Relaxed crystal structures

Na6ZrO5 (I4mm), relaxed in HSE06:
{"group": "I4mm", "cell": {"a": 7.652, "c": 5.449}, "sites": [["Na", "4b", 0, 0.5, 0], ["Na", "8c", 0.1988, 0.1988, 0.1041], ["Zr", "2a", 0, 0, 0.6576], ["O", "2a", 0, 0, 0.2952], ["O", "8d", 0.2635, 0, 0.76]]}

NaB3O5 (C2), relaxed in HSE06:
{"group": "C2", "cell": {"a": 6.131, "b": 7.224, "c": 4.643, "beta": 81.75}, "sites": [["Na", "2b", 0, 0.615, 0.5], ["B", "2a", 0, -0.0053, 0], ["B", "4c", 0.8146, 0.292, 0.1156], ["O", "4c", 0.8402, 0.1108, 0.1841], ["O", "2a", 0, 0.3928, 0], ["O", "4c", 0.6154, 0.3728, 0.1829]]}

Na2ZrSi2O7 (P-1), relaxed in HSE06:
{"group": "P-1", "cell": {"a": 5.265, "b": 5.469, "c": 6.362, "alpha": 91.43, "beta": 105.75, "gamma": 118.34}, "sites": [["Na", "2i", 0.4318, 0.7473, 0.3003], ["Zr", "1a", 0, 0, 0], ["Si", "2i", 0.2483, 0.5908, 0.747], ["O", "1g", 0, 0.5, 0.5], ["O", "2i", 0.1587, 0.7511, 0.9042], ["O", "2i", 0.2125, 0.2977, 0.8196], ["O", "2i", 0.4169, 0.2057, 0.2753]]}

Na2Si2O5 (C2), relaxed in HSE06:
{"group": "C2", "cell": {"a": 8.194, "b": 4.775, "c": 7.016, "beta": 70.06}, "sites": [["Na", "4c", 0.8819, 0.495, 0.3424], ["Si", "4c", 0.7991, -0.0252, 0.0936], ["O", "4c", 0.7137, 0.915, 0.3266], ["O", "4c", 0.7998, 0.3114, 0.0431], ["O", "2a", 0, 0.8666, 0]]}

Na2ZrGe2O7 (P-1), relaxed in HSE06:
{"group": "P-1", "cell": {"a": 5.336, "b": 5.646, "c": 6.389, "alpha": 90.49, "beta": 105.7, "gamma": 117.6}, "sites": [["Na", "2i", 0.4346, 0.7624, 0.3141], ["Zr", "1a", 0, 0, 0], ["Ge", "2i", 0.266, 0.5956, 0.7611], ["O", "1g", 0, 0.5, 0.5], ["O", "2i", 0.1657, 0.7567, 0.9277], ["O", "2i", 0.2386, 0.2887, 0.8301], ["O", "2i", 0.395, 0.1884, 0.2817]]}

CaZrO3 (R-3c), relaxed in HSE06:
{"group": "R-3c", "cell": {"a": 5.69, "c": 13.994}, "sites": [["Ca", "6a", 0, 0, 0.25], ["Zr", "6b", 0, 0, 0], ["O", "18e", 0.5958, 0, 0.25]]}
